Relaxed structures: Fm-3m Al(110) on Fd-3m Lu2Ti2O7(110)

6 cells of Al(110) on 1 of Lu2Ti2O7(110), with [1-1-1] along [1-10]; the film is strained by +2.0% and +2.0% in the plane and −1.2% along its normal. The learned potential PET-MAD placed the film on the substrate, for up to three pairs of terminations. DFT then relaxed up to 6 Å on each side of the interface, with the rest of the substrate held and the rest of the film rigid, and the same atoms of each slab alone.

The interface (54 Al, 24 Lu, 84 O and 24 Ti atoms), relaxed in r2SCAN+rVV10:
186
Lattice="7.0265 0 0 0 9.937 0 0 0 48" pbc="T T F"
O 1.916 7.409 6.801
O 5.103 7.409 6.797
Ti 3.511 8.386 7.095
Lu 7.025 8.839 7.13
O 2.132 9.895 7.271
O 4.899 9.895 7.274
O 0.001 0.979 8.236
O 3.514 1.992 8.607
O 7.024 4.833 8.617
Ti 1.836 1.094 8.716
Ti 5.19 1.095 8.714
O 3.51 5.107 8.736
Lu 1.76 6.287 8.774
Lu 5.262 6.286 8.775
O 7.024 7.701 8.838
O 3.513 7.898 8.818
O 1.466 2.564 10.043
O 5.559 2.562 10.049
Lu 3.515 3.628 10.202
Ti 0 3.838 10.175
O 1.921 9.927 10.164
O 5.104 9.928 10.163
Ti 3.514 8.68 10.643
Lu 0.001 8.559 10.748
O 1.419 5.017 10.809
O 5.603 5.015 10.806
O 2.077 7.5 10.877
O 4.949 7.501 10.881
Lu 1.696 1.398 12.248
Lu 5.332 1.404 12.244
O 3.513 2.57 12.193
O 0 2.934 12.238
O 3.51 9.61 12.23
O 7.024 0.06 12.317
O 3.515 5.457 12.32
Ti 1.768 6.138 12.291
Ti 5.266 6.137 12.292
O 0.001 7.045 12.313
O 1.467 4.968 13.749
O 5.559 4.968 13.749
O 2.046 7.453 13.749
O 4.981 7.453 13.749
Ti 0 3.726 14.039
Lu 3.513 3.726 14.039
Lu 0 8.695 14.039
Ti 3.513 8.695 14.039
O 2.046 0 14.328
O 4.981 0 14.328
O 1.467 2.484 14.328
O 5.559 2.484 14.328
O 0 0.409 15.796
Ti 1.757 1.242 15.796
Ti 5.27 1.242 15.796
O 3.513 2.075 15.796
O 0 4.559 15.796
O 3.513 4.968 15.796
Lu 1.757 6.211 15.796
Lu 5.27 6.211 15.796
O 0 7.453 15.796
O 3.513 7.862 15.796
O 2.046 0 17.263
O 4.981 0 17.263
O 1.467 2.484 17.263
O 5.559 2.484 17.263
Ti 0 3.726 17.552
Lu 3.513 3.726 17.552
Lu 0 8.695 17.552
Ti 3.513 8.695 17.552
O 1.467 4.968 17.841
O 5.559 4.968 17.841
O 2.046 7.453 17.841
O 4.981 7.453 17.841
O 0 0 19.309
Lu 1.757 1.242 19.309
Lu 5.27 1.242 19.309
O 3.513 2.484 19.309
O 0 2.893 19.309
O 3.513 5.378 19.309
Ti 1.757 6.211 19.309
Ti 5.27 6.211 19.309
O 0 7.044 19.309
O 3.513 9.528 19.309
O 1.467 4.968 20.776
O 5.559 4.968 20.776
O 2.046 7.453 20.776
O 4.981 7.453 20.776
Ti 0 3.726 21.065
Lu 3.513 3.726 21.065
Lu 0 8.695 21.065
Ti 3.513 8.695 21.065
O 2.046 0 21.355
O 4.981 0 21.355
O 1.467 2.484 21.355
O 5.559 2.484 21.355
Lu 5.243 6.296 22.723
O 0.001 0.444 22.788
Ti 1.738 1.192 22.788
Ti 5.283 1.188 22.791
O 3.511 2.088 22.778
O 3.523 5.013 22.761
Lu 1.832 6.359 22.839
O 3.528 7.865 22.842
O 6.975 4.624 22.879
O 7.021 7.503 22.854
O 2.111 0.048 24.25
O 5.581 2.504 24.225
O 4.956 0.009 24.267
O 1.459 2.506 24.276
Lu 3.517 3.585 24.343
Ti 0.002 3.691 24.54
O 1.636 4.979 24.84
Lu 6.988 8.617 24.783
O 1.989 7.545 24.949
Ti 3.497 8.825 24.858
O 5.373 4.932 24.955
O 4.979 7.522 25.017
O 0.035 0.158 26.216
Lu 1.77 1.31 26.221
Lu 5.302 1.306 26.207
O 3.56 2.723 26.252
O 6.946 2.977 26.326
Ti 1.649 6.135 26.264
Ti 5.304 6.141 26.278
O 6.993 6.974 26.416
O 3.503 9.812 26.413
O 3.473 5.997 26.799
O 1.305 4.848 27.611
Lu 3.266 4.054 27.837
O 5.58 5.019 27.99
O 1.692 2.333 28.238
Ti 6.976 3.459 28.171
O 5.673 1.921 28.291
Al 5.875 5.633 29.743
Al 5.803 0.947 29.793
Al 1.316 7.394 29.929
Al 3.619 9.034 29.949
Al 1.621 2.253 30.03
Al 3.813 3.932 30.559
Al 5.991 8.172 31.136
Al 1.34 4.933 31.203
Al 6.283 3.232 31.282
Al 3.694 6.552 31.282
Al 1.234 9.829 31.26
Al 3.712 1.44 31.497
Al 6.055 0.711 32.737
Al 6.036 5.717 32.699
Al 1.33 7.357 32.702
Al 3.689 8.968 32.722
Al 1.403 2.409 32.8
Al 3.699 4.068 32.988
Al 1.331 4.909 34.139
Al 3.693 6.559 34.119
Al 6.048 8.184 34.102
Al 1.369 9.847 34.108
Al 3.716 1.524 34.19
Al 6.071 3.209 34.156
Al 6.05 0.741 35.558
Al 1.365 2.397 35.558
Al 3.708 4.053 35.558
Al 6.05 5.71 35.558
Al 1.365 7.366 35.558
Al 3.708 9.022 35.558
Al 3.707 1.567 36.975
Al 6.049 3.223 36.975
Al 1.365 4.88 36.975
Al 3.707 6.536 36.975
Al 6.049 8.192 36.975
Al 1.365 9.848 36.975
Al 6.049 0.738 38.317
Al 1.365 2.395 38.317
Al 3.707 4.051 38.317
Al 6.049 5.707 38.317
Al 1.365 7.363 38.317
Al 3.707 9.019 38.317
Al 3.699 1.562 39.787
Al 6.042 3.218 39.787
Al 1.357 4.874 39.787
Al 3.699 6.53 39.787
Al 6.042 8.187 39.787
Al 1.357 9.843 39.787
Al 6.043 0.733 41.053
Al 1.358 2.389 41.053
Al 3.7 4.046 41.053
Al 6.043 5.702 41.053
Al 1.358 7.358 41.053
Al 3.7 9.014 41.053

The slab of Fd-3m Lu2Ti2O7(110) alone (24 Lu, 84 O and 24 Ti atoms), relaxed in r2SCAN+rVV10:
132
Lattice="7.0265 0 0 0 9.937 0 0 0 34.56" pbc="T T F"
O 1.916 7.409 6.529
O 5.103 7.409 6.525
Ti 3.511 8.386 6.823
Lu 7.025 8.839 6.858
O 2.132 9.895 6.998
O 4.899 9.895 7.002
O 0.001 0.979 7.964
O 3.514 1.992 8.335
O 7.024 4.833 8.345
Ti 1.836 1.094 8.443
Ti 5.19 1.095 8.442
O 3.51 5.107 8.464
Lu 1.76 6.287 8.502
Lu 5.262 6.286 8.503
O 3.513 7.898 8.546
O 7.024 7.701 8.566
O 1.466 2.564 9.771
O 5.559 2.562 9.777
Lu 3.515 3.628 9.93
Ti 0 3.838 9.903
O 1.921 9.927 9.892
O 5.104 9.928 9.891
Ti 3.514 8.68 10.371
O 1.419 5.017 10.537
O 5.603 5.015 10.534
Lu 0.001 8.559 10.476
O 2.077 7.5 10.605
O 4.949 7.501 10.608
O 3.513 2.57 11.921
O 7.024 0.06 12.045
Lu 1.696 1.398 11.976
Lu 5.332 1.404 11.972
O 0 2.934 11.966
O 3.515 5.457 12.048
Ti 1.768 6.138 12.02
Ti 5.266 6.137 12.02
O 0.001 7.045 12.041
O 3.51 9.61 11.958
O 1.467 4.968 13.477
O 5.559 4.968 13.477
O 2.046 7.453 13.477
O 4.981 7.453 13.477
Ti 0 3.726 13.767
Lu 3.513 3.726 13.767
Lu 0 8.695 13.767
Ti 3.513 8.695 13.767
O 2.046 0 14.056
O 4.981 0 14.056
O 1.467 2.484 14.056
O 5.559 2.484 14.056
O 0 0.409 15.523
Ti 1.757 1.242 15.523
Ti 5.27 1.242 15.523
O 3.513 2.075 15.523
O 0 4.559 15.523
O 3.513 4.968 15.523
Lu 1.757 6.211 15.523
Lu 5.27 6.211 15.523
O 0 7.453 15.523
O 3.513 7.862 15.523
O 2.046 0 16.991
O 4.981 0 16.991
O 1.467 2.484 16.991
O 5.559 2.484 16.991
Ti 0 3.726 17.28
Lu 3.513 3.726 17.28
Lu 0 8.695 17.28
Ti 3.513 8.695 17.28
O 1.467 4.968 17.569
O 5.559 4.968 17.569
O 2.046 7.453 17.569
O 4.981 7.453 17.569
O 0 0 19.037
Lu 1.757 1.242 19.037
Lu 5.27 1.242 19.037
O 3.513 2.484 19.037
O 0 2.893 19.037
O 3.513 5.378 19.037
Ti 1.757 6.211 19.037
Ti 5.27 6.211 19.037
O 0 7.044 19.037
O 3.513 9.528 19.037
O 1.467 4.968 20.504
O 5.559 4.968 20.504
O 2.046 7.453 20.504
O 4.981 7.453 20.504
Ti 0 3.726 20.793
Lu 3.513 3.726 20.793
Lu 0 8.695 20.793
Ti 3.513 8.695 20.793
O 2.046 0 21.083
O 4.981 0 21.083
O 1.467 2.484 21.083
O 5.559 2.484 21.083
O 0 0.474 22.499
Ti 1.75 1.173 22.531
Ti 5.278 1.173 22.53
O 3.513 2.098 22.506
O 3.513 5.04 22.49
O 7.021 4.644 22.585
Lu 1.833 6.389 22.585
Lu 5.205 6.374 22.565
O 0 7.531 22.616
O 3.517 7.884 22.582
O 2.091 0.047 24.008
O 4.937 0.045 24.009
O 1.445 2.528 23.954
O 5.579 2.527 23.954
Lu 3.513 3.606 24.055
Ti 7.025 3.711 24.164
O 1.607 4.963 24.61
O 5.419 4.963 24.612
Lu 7.021 8.596 24.595
Ti 3.514 8.82 24.641
O 2.034 7.537 24.742
O 4.991 7.539 24.753
O 7.026 0.181 26.002
Lu 1.747 1.347 25.992
Lu 5.278 1.347 25.993
O 3.512 2.753 25.954
O 7.026 2.933 25.973
Ti 1.677 6.061 26.068
Ti 5.349 6.063 26.068
O 0.001 6.957 26.166
O 3.512 9.848 26.177
O 3.513 5.916 26.544
O 1.407 4.907 27.497
O 5.618 4.908 27.5
Lu 3.514 3.893 27.642
Ti 7.025 3.407 27.7
O 1.592 2.437 27.958
O 5.431 2.437 27.957

The strained slab of Fm-3m Al(110) alone (54 Al atoms), relaxed in r2SCAN+rVV10:
54
Lattice="7.0265 0 0 0 9.937 0 0 0 24" pbc="T T F"
Al 5.933 0.688 6.481
Al 1.249 2.344 6.48
Al 3.591 4 6.48
Al 5.933 5.657 6.478
Al 1.249 7.313 6.48
Al 3.591 8.969 6.48
Al 3.592 1.517 7.798
Al 5.934 3.174 7.798
Al 1.249 4.83 7.798
Al 3.592 6.486 7.798
Al 5.934 8.142 7.798
Al 1.249 9.798 7.798
Al 5.934 0.69 9.21
Al 1.25 2.346 9.21
Al 3.592 4.002 9.21
Al 5.934 5.659 9.21
Al 1.25 7.315 9.21
Al 3.592 8.971 9.21
Al 3.594 1.52 10.585
Al 5.936 3.176 10.585
Al 1.251 4.832 10.585
Al 3.594 6.488 10.585
Al 5.936 8.144 10.585
Al 1.252 9.801 10.585
Al 5.938 0.693 11.994
Al 1.254 2.349 11.994
Al 3.596 4.006 11.994
Al 5.938 5.662 11.994
Al 1.254 7.318 11.994
Al 3.596 8.974 11.994
Al 3.595 1.519 13.411
Al 5.937 3.175 13.411
Al 1.253 4.832 13.411
Al 3.595 6.488 13.411
Al 5.937 8.144 13.411
Al 1.253 9.8 13.411
Al 5.938 0.691 14.753
Al 1.253 2.347 14.753
Al 3.595 4.003 14.753
Al 5.938 5.659 14.753
Al 1.253 7.315 14.753
Al 3.595 8.971 14.753
Al 3.588 1.514 16.224
Al 5.93 3.17 16.224
Al 1.245 4.826 16.224
Al 3.588 6.482 16.224
Al 5.93 8.139 16.224
Al 1.245 9.795 16.224
Al 5.931 0.686 17.489
Al 1.247 2.342 17.489
Al 3.589 3.998 17.489
Al 5.931 5.654 17.489
Al 1.247 7.31 17.489
Al 3.589 8.966 17.489
